Relaxed point defects in Zn2SiO4 (Pbca)

Each is one defect in a periodic cell, named by the atoms that it adds and removes. Nearby atoms may have rearranged, and its site needn't be the most stable one. Unless it was free, the lattice is the bulk crystal's, which may come from another functional.

Cr in place of one Si atom (CrO64Si15Zn32, charge +2), loosely relaxed in r2SCAN:
112
Lattice="-6.1083 0 -9.6763 -6.1083 0 9.6763 -6.1083 10.9044 0" pbc="T T T"
Si -11.373 9.551 -8.512
Zn -9.527 7.189 -7.857
O -11.192 8.188 -7.602
O -9.759 5.306 -7.46
O -11.611 10.765 -7.439
O -7.132 2.741 -6.884
Zn -8.822 1.733 -6.611
Si -6.965 4.11 -5.997
Zn -10.141 4.741 -5.643
Zn -11.275 10.209 -5.606
O -8.265 4.412 -5.069
O -5.672 4.069 -4.981
O -9.619 9.423 -5.008
O -13.131 9.821 -5.039
O -10.115 6.541 -4.653
O -12.701 6.959 -4.667
O -5.194 1.108 -4.621
O -8.691 1.502 -4.642
Zn -7.044 0.692 -4.058
Zn -8.322 6.136 -4.071
Si -10.005 1.379 -3.685
Si -3.873 1.365 -3.7
Si -11.396 6.839 -3.693
Zn -5.801 3.593 -3.085
Zn -15.466 9.26 -3.056
Zn -11.874 3.725 -3.036
Zn -9.506 9.185 -3.038
O -10.204 2.729 -2.762
O -4.07 2.743 -2.803
O -11.176 8.176 -2.76
O -9.769 0.168 -2.604
O -3.627 0.165 -2.617
O -11.66 5.621 -2.627
O -5.512 5.608 -2.586
O -6.72 0.145 -2.22
O -8.505 5.571 -2.246
O -7.145 2.717 -2.053
O -8.092 8.133 -2.134
O -14.227 8.168 -2.081
Zn -8.838 3.697 -1.782
Zn -12.528 9.179 -1.778
Zn -6.538 9.257 -1.743
Si -14.448 6.824 -1.156
Si -8.306 6.798 -1.178
Si -6.948 1.352 -1.137
Zn -10.105 0.707 -0.763
Zn -3.98 0.706 -0.784
Zn -11.291 6.166 -0.792
Zn -5.173 6.157 -0.618
O -8.25 1.083 -0.197
O -2.133 1.1 -0.208
O -11.745 1.515 -0.152
O -5.636 1.48 -0.179
O -13.152 6.518 -0.221
O -7.016 6.51 -0.225
O -9.613 6.929 -0.22
O -15.745 6.976 -0.18
O -8.72 3.952 0.179
O -2.606 3.96 0.176
O -11.307 4.384 0.207
O -5.201 4.352 0.221
O -12.67 9.405 0.184
O -6.582 9.423 0.201
O -16.188 9.828 0.213
O -10.056 9.832 0.202
Zn -13.159 4.711 0.743
Zn -7.064 4.688 0.792
Zn -14.327 10.198 0.768
Zn -8.219 10.251 0.81
Si -11.355 9.554 1.14
Si -10.013 4.119 1.152
Si -3.894 4.075 1.165
Zn -9.456 7.206 1.744
Zn -11.868 1.741 1.818
Zn -5.747 1.713 1.795
O -11.148 8.187 2.049
O -4.085 2.74 2.103
O -10.209 2.814 2.169
O -9.765 5.343 2.217
O -11.61 10.745 2.229
O -12.805 5.296 2.587
O -6.7 5.295 2.605
O -14.649 10.727 2.611
O -8.589 10.754 2.644
O -7.141 2.731 2.724
Zn -12.587 7.171 2.78
O -14.246 8.154 2.796
O -8.121 8.19 2.755
Zn -8.801 1.695 3.005
Zn -6.451 7.179 3.033
Si -6.941 4.068 3.658
Si -14.419 9.529 3.701
Si -8.318 9.529 3.693
Zn -10.075 4.486 3.937
Zn -11.261 10.214 4.059
O -8.263 4.349 4.594
O -13.113 9.788 4.645
O -5.669 3.959 4.666
O -9.625 9.366 4.675
O -5.188 1.079 5.044
O -8.687 1.483 4.991
O -12.699 6.94 4.997
O -10.068 6.518 5.078
Zn -7.039 0.697 5.606
Zn -8.103 6.005 5.659
Cr -11.382 6.829 5.993
O -11.196 8.236 6.883
O -8.651 5.614 7.447
O -6.68 0.197 7.454
O -7.136 2.755 7.624
Zn -8.833 3.704 7.901
Si -6.936 1.403 8.542

Cr in place of one Si atom (CrO128Si31Zn64, atomic moments summing to 1.9 μB), loosely relaxed in r2SCAN:
224
Lattice="0 10.9044 -9.6763 0 -10.9044 -9.6763 -12.2166 0 -9.6763" pbc="T T T"
O -11.62 -0.142 -26.788
Zn -11.277 -0.7 -24.959
O -9.622 -1.489 -24.367
O -11.755 3.976 -24.379
O -11.305 1.078 -23.965
O -8.701 1.475 -24.016
Zn -7.049 0.688 -23.409
Si -11.377 -4.087 -23.038
Si -9.997 1.354 -23.034
Zn -9.495 -1.741 -22.397
Zn -11.887 3.678 -22.412
O -11.18 -2.736 -22.113
O -10.19 2.707 -22.112
O -11.623 -5.3 -21.967
O -9.753 0.139 -21.966
O -3.649 0.145 -21.969
O -11.628 5.525 -21.91
O -6.703 0.153 -21.574
O -8.123 -2.737 -21.429
O -7.144 2.721 -21.431
Zn -6.444 -1.73 -21.143
Zn -8.832 3.725 -21.142
Si -8.322 -4.09 -20.507
Si -6.953 1.368 -20.505
Zn -11.269 -4.76 -20.137
Zn -10.102 0.696 -20.136
Zn -3.999 0.697 -20.138
Zn -11.281 6.165 -20.114
O -7.02 -4.372 -19.57
O -8.252 1.081 -19.567
O -2.148 1.091 -19.569
O -11.761 -9.409 -19.527
O -9.621 -3.968 -19.53
O -11.757 1.483 -19.534
O -5.648 1.49 -19.533
O -9.616 6.938 -19.528
O -8.69 -6.947 -19.186
O -6.574 -1.484 -19.172
O -8.702 3.969 -19.172
O -11.294 -6.541 -19.149
O -10.071 -1.077 -19.138
O -3.97 -1.075 -19.134
O -11.307 4.374 -19.122
O -5.197 4.371 -19.135
Zn -7.046 -6.148 -18.574
Zn -8.223 -0.691 -18.564
Zn -2.126 -0.68 -18.562
Zn -7.05 4.758 -18.573
Si -9.992 -6.823 -18.212
Si -11.373 -1.361 -18.204
Si -5.272 -1.361 -18.197
Si -10.002 4.091 -18.194
Si -3.894 4.089 -18.2
Si -11.38 9.55 -18.185
Zn -11.879 -9.171 -17.556
Zn -9.496 -3.726 -17.556
Zn -3.392 -3.714 -17.563
Zn -11.879 1.734 -17.562
Zn -5.771 1.734 -17.562
Zn -9.5 7.188 -17.56
O -10.19 -8.174 -17.283
O -11.181 -2.719 -17.29
O -5.076 -2.715 -17.276
O -10.196 2.735 -17.273
O -4.088 2.736 -17.276
O -11.181 8.195 -17.267
O -9.745 -5.613 -17.142
O -3.646 -5.597 -17.129
O -11.62 -0.149 -17.131
O -5.519 -0.147 -17.127
O -9.753 5.306 -17.125
O -3.647 5.307 -17.134
O -6.698 -5.608 -16.737
O -8.578 -0.151 -16.73
O -2.467 -0.145 -16.729
O -6.702 5.303 -16.74
O -7.133 -8.181 -16.602
O -8.128 -2.717 -16.593
O -2.024 -2.715 -16.59
O -7.143 2.734 -16.593
O -1.034 2.73 -16.59
O -8.129 8.187 -16.592
Zn -8.819 -9.176 -16.311
Zn -6.446 -3.721 -16.311
Zn -0.34 -3.714 -16.308
Zn -8.826 1.734 -16.306
Zn -2.72 1.737 -16.302
Zn -6.449 7.184 -16.307
Si -6.931 -6.833 -15.676
Si -8.323 -1.368 -15.663
Si -2.219 -1.364 -15.665
Si -6.949 4.088 -15.671
Si -0.842 4.092 -15.679
Si -8.321 9.538 -15.668
Zn -10.079 -6.195 -15.318
Zn -3.983 -6.146 -15.295
Zn -11.274 -0.687 -15.293
Zn -5.172 -0.692 -15.294
Zn -10.1 4.758 -15.294
Zn -4.001 4.754 -15.304
O -5.63 -6.946 -14.699
O -8.232 -6.57 -14.733
O -2.135 -6.534 -14.732
O -9.625 -1.483 -14.683
O -3.521 -1.486 -14.69
O -7.022 -1.08 -14.727
O -0.916 -1.084 -14.728
O -11.751 3.968 -14.694
O -5.648 3.964 -14.695
O -8.249 4.371 -14.733
O -2.147 4.368 -14.743
O -7.017 9.82 -14.733
O -9.978 -4.381 -14.424
O -5.198 -9.828 -14.296
O -3.953 -4.371 -14.298
O -6.552 -3.969 -14.343
O -0.46 -3.963 -14.338
O -11.303 1.087 -14.293
O -5.198 1.082 -14.294
O -8.7 1.492 -14.335
O -2.592 1.486 -14.333
O -10.077 6.535 -14.299
O -3.987 6.529 -14.306
O -6.583 6.94 -14.337
Zn -8.184 -4.789 -13.748
Zn -2.106 -4.758 -13.735
Zn -7.051 0.696 -13.732
Zn -0.945 0.688 -13.729
Zn -8.229 6.147 -13.736
Zn -2.147 6.138 -13.736
Si -3.896 -9.543 -13.361
Cr -11.369 -4.065 -13.392
Si -5.255 -4.088 -13.362
Si -10.002 1.379 -13.358
Si -3.895 1.363 -13.358
Si -5.282 6.817 -13.362
Zn -5.769 -7.19 -12.726
Zn -9.484 -1.7 -12.696
Zn -3.387 -1.735 -12.721
Zn -11.882 3.726 -12.724
Zn -5.771 3.718 -12.725
Zn -3.393 9.168 -12.73
O -4.09 -8.192 -12.436
O -5.067 -2.738 -12.435
O -10.198 2.735 -12.442
O -4.088 2.718 -12.437
O -5.078 8.17 -12.441
O -5.509 -5.307 -12.297
O -11.153 -2.648 -12.315
O -3.647 0.147 -12.29
O -9.745 0.177 -12.28
O -5.519 5.6 -12.292
O -8.568 -5.297 -11.912
O -2.458 -5.304 -11.904
O -6.7 0.148 -11.9
O -0.593 0.142 -11.898
O -8.567 5.602 -11.903
O -2.462 5.602 -11.901
O -8.118 -2.73 -11.753
O -2.016 -2.738 -11.754
O -7.14 2.716 -11.758
O -1.045 2.703 -11.759
O -1.036 -8.171 -11.749
O -2.025 8.176 -11.749
Zn -2.724 -7.183 -11.473
Zn -6.439 -1.733 -11.469
Zn -0.334 -1.738 -11.467
Zn -8.821 3.72 -11.478
Zn -2.718 3.718 -11.466
Zn -0.361 9.201 -11.431
Si -0.846 -9.525 -10.828
Si -8.321 -4.084 -10.836
Si -2.211 -4.091 -10.833
Si -6.948 1.365 -10.832
Si -0.846 1.357 -10.829
Si -2.217 6.82 -10.831
Zn -5.167 -4.763 -10.463
Zn -3.995 0.691 -10.458
Zn -5.169 6.147 -10.46
Zn -10.104 0.71 -10.447
O -7.018 -4.377 -9.903
O -0.909 -4.377 -9.895
O -3.515 -3.97 -9.861
O -8.247 1.082 -9.892
O -2.145 1.074 -9.891
O -5.643 1.487 -9.86
O -0.92 6.541 -9.886
O -3.521 6.94 -9.858
O -2.595 -6.94 -9.503
O -6.573 -1.485 -9.5
O -0.462 -1.482 -9.498
O -3.969 -1.084 -9.46
O -2.591 3.969 -9.498
O -5.194 4.374 -9.46
O -0.475 9.432 -9.471
O -10.081 -1.066 -9.448
Zn -0.932 -6.168 -8.918
Zn -8.223 -0.694 -8.896
Zn -2.118 -0.698 -8.892
Zn -0.942 4.762 -8.894
Si -5.271 -1.366 -8.524
Si -3.892 4.092 -8.523
Zn -3.401 -3.715 -7.894
Zn -5.763 1.729 -7.892
O -5.082 -2.719 -7.601
O -4.087 2.739 -7.6
O -5.515 -0.15 -7.455
O -0.594 -5.61 -7.086
O -8.568 -0.152 -7.062
O -2.464 -0.135 -7.063
O -0.592 5.308 -7.062
O -2.032 -2.693 -6.953
O -1.031 2.738 -6.917
Zn -0.365 -3.719 -6.708
Zn -2.716 1.743 -6.627
Si -2.214 -1.356 -6.001
Si -0.834 4.091 -5.994
Zn -5.166 -0.696 -5.623
O -0.911 -1.07 -5.066
O -3.515 -1.488 -5.025
O -0.57 -3.936 -4.75
O -2.593 1.488 -4.657
Zn -0.941 0.698 -4.056
O -0.604 0.166 -2.22

Cr in place of one Si atom (CrO128Si31Zn64, charge +1, atomic moments summing to 0.9 μB), relaxed in r2SCAN:
224
Lattice="0 10.9044 -9.6763 0 -10.9044 -9.6763 -12.2166 0 -9.6763" pbc="T T T"
O -11.618 -0.143 -26.794
Zn -11.281 -0.694 -24.959
O -9.625 -1.479 -24.366
O -11.763 4.018 -24.354
O -11.31 1.098 -23.968
O -8.698 1.485 -24.022
Zn -7.046 0.686 -23.41
Si -11.375 -4.08 -23.038
Si -9.996 1.365 -23.042
Zn -9.496 -1.73 -22.396
Zn -11.896 3.651 -22.412
O -11.177 -2.73 -22.111
O -10.185 2.734 -22.131
O -11.623 -5.296 -21.969
O -3.639 0.143 -21.964
O -9.752 0.158 -21.968
O -11.588 5.569 -21.935
O -6.699 0.151 -21.575
O -8.125 -2.733 -21.432
O -7.138 2.719 -21.43
Zn -6.447 -1.73 -21.142
Zn -8.816 3.703 -21.126
Si -8.315 -4.087 -20.512
Si -6.943 1.365 -20.505
Zn -11.269 -4.752 -20.143
Zn -10.095 0.695 -20.132
Zn -3.995 0.698 -20.135
Zn -11.261 6.142 -20.057
O -7.014 -4.371 -19.573
O -8.246 1.087 -19.567
O -2.143 1.09 -19.565
O -11.756 -9.405 -19.519
O -9.617 -3.97 -19.534
O -11.749 1.487 -19.532
O -5.644 1.488 -19.528
O -9.619 6.959 -19.532
O -8.699 -6.941 -19.175
O -6.572 -1.485 -19.171
O -8.7 3.972 -19.17
O -11.294 -6.532 -19.139
O -10.067 -1.076 -19.139
O -3.967 -1.079 -19.136
O -11.306 4.362 -19.128
O -5.194 4.372 -19.134
Zn -7.04 -6.148 -18.587
Zn -8.217 -0.687 -18.566
Zn -2.128 -0.675 -18.554
Zn -7.044 4.756 -18.566
Si -9.996 -6.813 -18.201
Si -11.368 -1.355 -18.205
Si -5.269 -1.365 -18.198
Si -9.999 4.082 -18.19
Si -3.892 4.085 -18.199
Si -11.378 9.546 -18.187
Zn -11.876 -9.17 -17.55
Zn -9.477 -3.721 -17.577
Zn -3.386 -3.72 -17.565
Zn -11.879 1.735 -17.561
Zn -5.771 1.73 -17.557
Zn -9.5 7.187 -17.542
O -11.164 -2.716 -17.287
O -5.069 -2.723 -17.282
O -10.193 2.73 -17.271
O -4.088 2.736 -17.27
O -11.183 8.188 -17.273
O -10.194 -8.152 -17.248
O -9.756 -5.598 -17.124
O -3.644 -5.6 -17.129
O -5.52 -0.154 -17.124
O -11.618 -0.148 -17.129
O -9.759 5.304 -17.129
O -3.64 5.302 -17.131
O -6.699 -5.614 -16.746
O -8.584 -0.165 -16.728
O -2.466 -0.143 -16.725
O -6.702 5.3 -16.735
O -7.132 -8.182 -16.603
O -8.123 -2.733 -16.582
O -2.021 -2.714 -16.594
O -7.146 2.731 -16.594
O -1.028 2.739 -16.576
O -8.128 8.184 -16.589
Zn -8.808 -9.193 -16.325
Zn -6.434 -3.73 -16.323
Zn -0.34 -3.715 -16.3
Zn -8.824 1.725 -16.305
Zn -2.723 1.735 -16.298
Zn -6.449 7.182 -16.301
Si -6.924 -6.836 -15.684
Si -8.327 -1.38 -15.663
Si -2.218 -1.366 -15.665
Si -6.954 4.083 -15.668
Si -0.844 4.098 -15.675
Si -8.323 9.537 -15.668
Zn -10.064 -6.291 -15.343
Zn -3.976 -6.147 -15.291
Zn -11.268 -0.68 -15.299
Zn -5.172 -0.697 -15.29
Zn -10.101 4.76 -15.29
Zn -4.017 4.75 -15.311
O -5.634 -6.943 -14.698
O -8.233 -6.561 -14.736
O -2.132 -6.536 -14.726
O -9.637 -1.529 -14.687
O -3.52 -1.489 -14.688
O -7.03 -1.087 -14.723
O -0.915 -1.084 -14.728
O -11.749 3.963 -14.693
O -5.652 3.961 -14.691
O -8.254 4.367 -14.731
O -2.143 4.395 -14.741
O -7.02 9.822 -14.735
O -5.193 -9.829 -14.294
O -10.003 -4.439 -14.307
O -3.947 -4.374 -14.292
O -6.544 -3.966 -14.348
O -0.46 -3.96 -14.336
O -11.304 1.078 -14.295
O -5.194 1.079 -14.295
O -8.702 1.481 -14.335
O -2.588 1.498 -14.329
O -10.076 6.538 -14.301
O -3.986 6.536 -14.314
O -6.58 6.94 -14.331
Zn -8.11 -4.844 -13.708
Zn -2.098 -4.761 -13.726
Zn -7.045 0.701 -13.735
Zn -0.948 0.68 -13.729
Zn -8.231 6.147 -13.738
Zn -2.167 6.144 -13.747
Si -3.889 -9.548 -13.36
Cr -11.361 -4.067 -13.386
Si -5.247 -4.088 -13.361
Si -10.004 1.377 -13.36
Si -3.894 1.366 -13.358
Si -5.28 6.819 -13.359
Zn -5.755 -7.201 -12.723
Zn -9.44 -1.675 -12.719
Zn -3.384 -1.732 -12.718
Zn -11.882 3.729 -12.723
Zn -5.775 3.718 -12.721
Zn -3.401 9.171 -12.725
O -4.082 -8.196 -12.435
O -5.065 -2.739 -12.432
O -11.203 -2.638 -12.431
O -10.199 2.727 -12.44
O -4.091 2.72 -12.436
O -5.074 8.168 -12.433
O -5.523 -5.309 -12.301
O -9.758 0.17 -12.278
O -3.644 0.15 -12.29
O -5.502 5.599 -12.292
O -8.599 -5.304 -11.903
O -2.458 -5.302 -11.894
O -6.711 0.143 -11.902
O -0.59 0.145 -11.898
O -8.563 5.602 -11.903
O -2.413 5.586 -11.914
O -8.129 -2.738 -11.767
O -7.145 2.713 -11.758
O -2.003 8.153 -11.783
O -1.031 -8.171 -11.745
O -2.016 -2.734 -11.747
O -1.041 2.712 -11.748
Zn -2.721 -7.182 -11.471
Zn -6.433 -1.734 -11.468
Zn -0.335 -1.737 -11.468
Zn -8.822 3.722 -11.476
Zn -2.73 3.709 -11.462
Zn -0.392 9.224 -11.419
Si -0.841 -9.519 -10.821
Si -8.321 -4.086 -10.835
Si -2.211 -4.087 -10.825
Si -6.949 1.362 -10.833
Si -0.838 1.355 -10.825
Si -2.198 6.807 -10.842
Zn -5.162 -4.766 -10.466
Zn -3.993 0.687 -10.457
Zn -5.161 6.151 -10.46
Zn -10.101 0.717 -10.44
O -7.02 -4.381 -9.911
O -0.909 -4.373 -9.884
O -3.518 -3.969 -9.856
O -8.248 1.082 -9.888
O -2.14 1.077 -9.891
O -5.644 1.483 -9.863
O -0.893 6.525 -9.908
O -3.495 6.931 -9.869
O -2.592 -6.945 -9.5
O -6.575 -1.492 -9.502
O -0.459 -1.487 -9.494
O -10.088 -1.073 -9.463
O -3.97 -1.086 -9.457
O -2.593 3.968 -9.502
O -5.19 4.374 -9.465
O -0.478 9.422 -9.472
Zn -0.934 -6.17 -8.925
Zn -8.227 -0.701 -8.903
Zn -2.118 -0.699 -8.898
Zn -0.95 4.743 -8.88
Si -5.275 -1.368 -8.523
Si -3.894 4.09 -8.522
Zn -3.418 -3.717 -7.893
Zn -5.761 1.725 -7.897
O -5.086 -2.719 -7.597
O -4.087 2.737 -7.6
O -5.517 -0.152 -7.455
O -0.589 -5.604 -7.079
O -8.572 -0.16 -7.07
O -2.451 -0.148 -7.061
O -0.591 5.305 -7.061
O -2.037 -2.719 -6.922
O -1.032 2.737 -6.92
Zn -0.373 -3.719 -6.787
Zn -2.716 1.736 -6.631
Si -2.213 -1.362 -5.992
Si -0.834 4.087 -5.991
Zn -5.167 -0.695 -5.623
O -0.905 -1.097 -5.054
O -3.513 -1.489 -5.019
O -0.507 -3.929 -4.719
O -2.589 1.479 -4.662
Zn -0.939 0.695 -4.062
O -0.593 0.173 -2.221

W in place of one Si atom (O64Si15WZn32, charge +2), relaxed in r2SCAN:
112
Lattice="-6.1083 0 -9.6763 -6.1083 0 9.6763 -6.1083 10.9044 0" pbc="T T T"
Si -11.383 9.553 -8.497
Zn -9.545 7.189 -7.85
O -11.206 8.186 -7.595
O -9.756 5.303 -7.458
O -11.608 10.765 -7.42
O -7.094 2.731 -6.836
Zn -8.803 1.745 -6.593
Si -6.959 4.128 -5.992
Zn -10.141 4.727 -5.648
Zn -11.275 10.201 -5.59
O -8.268 4.398 -5.07
O -5.664 4.172 -4.959
O -9.609 9.417 -5.019
O -13.136 9.824 -5.03
O -10.137 6.538 -4.676
O -12.707 6.978 -4.672
O -5.192 1.117 -4.617
O -8.689 1.507 -4.632
Zn -7.043 0.695 -4.052
Zn -8.369 6.117 -4.071
Si -10.005 1.398 -3.677
Si -3.861 1.354 -3.704
Si -11.404 6.847 -3.704
Zn -5.794 3.539 -3.081
Zn -9.476 9.176 -3.054
Zn -11.879 3.734 -3.033
Zn -15.431 9.311 -3.027
O -4.053 2.729 -2.804
O -10.207 2.753 -2.767
O -11.158 8.18 -2.772
O -9.766 0.203 -2.584
O -3.62 0.151 -2.625
O -11.678 5.634 -2.636
O -5.519 5.504 -2.503
O -6.723 0.125 -2.221
O -8.523 5.583 -2.237
O -7.163 2.685 -2.069
O -8.062 8.134 -2.13
O -14.222 8.185 -2.061
Zn -8.83 3.703 -1.792
Zn -12.507 9.167 -1.778
Zn -6.534 9.296 -1.705
Si -14.457 6.834 -1.154
Si -8.311 6.806 -1.168
Si -6.956 1.332 -1.139
Zn -3.975 0.706 -0.796
Zn -11.293 6.168 -0.799
Zn -10.11 0.716 -0.742
Zn -5.187 6.144 -0.558
O -8.247 1.064 -0.187
O -2.138 1.113 -0.201
O -5.635 1.475 -0.195
O -13.159 6.501 -0.228
O -7.038 6.507 -0.198
O -9.627 6.946 -0.223
O -15.751 6.976 -0.171
O -11.751 1.526 -0.137
O -8.718 3.929 0.169
O -2.616 3.961 0.171
O -11.302 4.376 0.188
O -12.667 9.396 0.18
O -6.598 9.436 0.228
O -16.204 9.829 0.221
O -10.055 9.836 0.198
O -5.213 4.333 0.251
Zn -13.154 4.686 0.722
Zn -7.076 4.676 0.803
Zn -14.335 10.169 0.766
Zn -8.232 10.268 0.83
Si -10.011 4.114 1.135
Si -11.353 9.554 1.135
Si -3.893 4.068 1.174
Zn -9.458 7.206 1.75
Zn -11.858 1.735 1.835
Zn -5.737 1.712 1.774
O -11.15 8.189 2.045
O -4.071 2.732 2.114
O -10.204 2.824 2.18
O -9.754 5.337 2.192
O -11.609 10.748 2.218
O -12.819 5.286 2.56
O -6.706 5.287 2.616
O -14.653 10.736 2.6
O -7.128 2.724 2.708
Zn -12.623 7.168 2.696
O -14.255 8.186 2.743
O -8.6 10.762 2.663
O -8.129 8.201 2.755
Zn -8.784 1.694 2.998
Zn -6.47 7.174 3.027
Si -6.928 4.048 3.658
Si -14.413 9.537 3.685
Si -8.326 9.53 3.704
Zn -10.039 4.448 3.905
Zn -11.249 10.24 4.046
O -8.244 4.297 4.604
O -13.105 9.797 4.625
O -5.658 3.945 4.666
O -9.63 9.369 4.694
O -9.957 6.491 4.94
O -12.809 6.965 4.909
O -5.183 1.088 5.049
O -8.68 1.47 4.984
Zn -7.032 0.691 5.605
Zn -8.078 5.98 5.635
W -11.372 6.804 5.961
O -11.167 8.306 6.944
O -8.691 5.647 7.428
O -6.685 0.227 7.461
O -7.141 2.788 7.647
Zn -8.847 3.732 7.894
Si -6.943 1.426 8.553

W in place of one Si atom (O64Si15WZn32), loosely relaxed in r2SCAN:
112
Lattice="-6.1083 0 -9.6763 -6.1083 0 9.6763 -6.1083 10.9044 0" pbc="T T T"
Si -11.438 9.551 -8.5
Zn -9.571 7.171 -7.864
O -11.24 8.18 -7.61
O -9.768 5.288 -7.411
O -11.664 10.763 -7.426
O -7.148 2.729 -6.909
Zn -8.836 1.722 -6.588
Si -6.936 4.076 -5.985
Zn -11.357 10.228 -5.592
Zn -10.03 4.807 -5.537
O -9.737 9.383 -5.054
O -5.628 3.966 -5.014
O -8.208 4.338 -5.012
O -13.169 9.821 -4.998
O -12.593 6.9 -4.651
O -5.249 1.104 -4.603
O -8.736 1.489 -4.635
O -9.949 6.527 -4.525
Zn -7.094 0.712 -4.021
Zn -7.947 6.114 -4.013
Si -10.052 1.343 -3.681
Si -3.926 1.364 -3.691
Si -11.294 6.804 -3.656
Zn -9.487 9.153 -3.088
Zn -11.881 3.74 -3.038
Zn -5.807 3.675 -3.036
O -3.643 0.135 -2.651
O -10.243 2.694 -2.749
O -4.119 2.686 -2.716
O -11.163 8.163 -2.732
O -9.777 0.165 -2.577
O -11.605 5.605 -2.581
O -5.459 5.517 -2.543
O -6.723 0.143 -2.207
O -8.56 5.561 -2.206
O -7.176 2.685 -2.077
O -8.134 8.149 -2.084
O -14.247 8.162 -2.056
Zn -8.853 3.696 -1.811
Zn -12.55 9.166 -1.822
Zn -6.597 9.296 -1.688
Si -8.314 6.786 -1.161
Si -6.981 1.349 -1.129
Si -14.426 6.811 -1.127
Zn -10.143 0.73 -0.759
Zn -4.023 0.764 -0.843
Zn -5.168 6.121 -0.719
Zn -11.277 6.177 -0.742
O -8.289 1.074 -0.201
O -2.181 1.147 -0.213
O -5.681 1.484 -0.153
O -13.135 6.536 -0.167
O -7.014 6.52 -0.21
O -15.736 6.934 -0.164
O -9.599 6.916 -0.176
O -11.787 1.529 -0.149
O -12.723 9.463 0.135
O -10.105 9.91 0.146
O -8.706 3.921 0.173
O -2.619 3.974 0.2
O -11.307 4.376 0.23
O -16.267 9.833 0.207
O -5.206 4.352 0.259
O -6.669 9.454 0.251
Zn -13.162 4.701 0.772
Zn -7.068 4.726 0.784
Zn -14.393 10.181 0.757
Zn -8.304 10.297 0.815
Si -9.998 4.084 1.148
Si -11.389 9.541 1.073
Si -3.909 4.069 1.199
Zn -5.73 1.635 1.839
Zn -11.876 1.734 1.822
Zn -9.462 7.162 1.792
O -11.169 8.097 1.784
O -4.083 2.699 2.092
O -10.202 2.755 2.116
O -9.719 5.281 2.224
O -11.637 10.645 2.26
O -12.833 5.293 2.615
O -6.691 5.274 2.616
O -14.778 10.756 2.573
Zn -12.626 7.199 2.684
O -14.302 8.222 2.722
O -8.609 10.735 2.667
O -7.094 2.688 2.764
O -8.158 8.16 2.836
Zn -8.797 1.721 3.017
Zn -6.466 7.164 3.064
Si -6.87 4.041 3.676
Si -8.359 9.523 3.741
Si -14.535 9.563 3.669
Zn -10.003 4.525 4.004
Zn -11.409 10.002 4.121
O -11.941 7.869 4.381
O -8.16 4.287 4.639
O -5.573 3.946 4.657
O -9.636 9.407 4.744
O -13.324 9.957 4.664
O -8.759 1.546 4.995
O -9.975 6.253 5.034
O -5.223 1.012 5.053
Zn -7.089 0.787 5.616
Zn -8.096 6.033 5.639
W -11.472 6.944 5.853
Zn -9.479 9.215 6.709
O -11.27 8.309 7.088
O -6.734 0.234 7.464
O -8.53 5.597 7.475
O -7.164 2.787 7.623
Zn -8.881 3.734 7.908
Si -6.978 1.436 8.543

W in place of one Si atom (O64Si15WZn32, charge +1, atomic moments summing to 0.9 μB), relaxed in r2SCAN:
112
Lattice="-6.1083 0 -9.6763 -6.1083 0 9.6763 -6.1083 10.9044 0" pbc="T T T"
Si -11.409 9.558 -8.486
Zn -9.546 7.195 -7.857
O -11.218 8.187 -7.59
O -9.755 5.309 -7.44
O -11.63 10.767 -7.406
O -7.116 2.728 -6.844
Zn -8.817 1.739 -6.584
Si -6.958 4.118 -5.983
Zn -10.116 4.753 -5.618
Zn -11.303 10.2 -5.578
O -8.259 4.408 -5.054
O -5.671 4.109 -4.96
O -9.632 9.416 -5.024
O -13.161 9.818 -5.017
O -10.101 6.554 -4.652
O -12.686 6.945 -4.666
O -5.205 1.105 -4.614
O -8.704 1.504 -4.625
Zn -8.279 6.181 -4.103
Zn -7.058 0.701 -4.046
Si -10.015 1.383 -3.664
Si -3.882 1.353 -3.694
Si -11.385 6.834 -3.694
Zn -9.501 9.168 -3.054
Zn -5.783 3.612 -3.028
Zn -11.887 3.731 -3.033
O -4.067 2.708 -2.772
O -11.184 8.179 -2.767
O -10.215 2.738 -2.75
O -3.637 0.141 -2.623
O -9.771 0.183 -2.581
O -11.618 5.615 -2.626
O -5.333 5.462 -2.444
O -8.485 5.6 -2.263
O -6.713 0.142 -2.22
O -7.168 2.693 -2.07
O -14.252 8.192 -2.058
O -8.111 8.155 -2.108
Zn -8.829 3.73 -1.821
Zn -12.553 9.174 -1.801
Zn -6.547 9.276 -1.681
Si -14.432 6.832 -1.15
Si -8.309 6.81 -1.171
Si -6.965 1.344 -1.139
Zn -3.989 0.713 -0.8
Zn -11.288 6.165 -0.79
Zn -10.121 0.718 -0.745
Zn -5.168 6.15 -0.601
O -8.258 1.061 -0.195
O -2.157 1.123 -0.188
O -5.646 1.484 -0.188
O -13.132 6.53 -0.214
O -7.029 6.524 -0.203
O -9.619 6.922 -0.213
O -15.721 6.955 -0.159
O -11.767 1.518 -0.133
O -8.717 3.933 0.149
O -2.62 3.977 0.18
O -11.313 4.368 0.192
O -12.687 9.417 0.168
O -16.235 9.832 0.227
O -10.076 9.843 0.194
O -5.222 4.344 0.28
O -6.634 9.448 0.256
Zn -13.162 4.72 0.739
Zn -7.086 4.712 0.799
Zn -14.361 10.166 0.77
Zn -8.266 10.274 0.844
Si -10.01 4.099 1.122
Si -11.375 9.549 1.127
Si -3.899 4.077 1.187
Zn -11.866 1.739 1.838
Zn -5.736 1.711 1.778
Zn -9.479 7.187 1.769
O -11.168 8.179 2.021
O -4.069 2.729 2.112
O -10.202 2.799 2.147
O -9.737 5.311 2.18
O -11.623 10.741 2.22
O -12.819 5.288 2.577
O -6.711 5.288 2.624
O -14.695 10.76 2.594
O -7.118 2.717 2.717
O -14.268 8.228 2.705
O -8.627 10.75 2.682
Zn -12.623 7.189 2.788
O -8.149 8.186 2.782
Zn -8.792 1.715 3.017
Zn -6.475 7.175 3.04
Si -6.916 4.044 3.666
Si -8.355 9.517 3.728
Si -14.441 9.559 3.673
Zn -10.041 4.498 3.932
Zn -11.279 10.228 4.057
O -8.224 4.266 4.615
O -13.141 9.847 4.611
O -5.634 3.944 4.663
O -9.666 9.356 4.705
O -12.796 7.09 4.836
O -9.959 6.355 4.871
O -8.7 1.474 4.996
O -5.196 1.082 5.065
Zn -7.049 0.701 5.625
Zn -8.128 6.008 5.597
W -11.36 6.792 5.952
Zn -9.484 9.231 6.689
O -11.249 8.297 7.053
O -8.579 5.632 7.435
O -6.715 0.219 7.478
O -7.15 2.781 7.647
Zn -8.857 3.746 7.893
Si -6.96 1.424 8.56
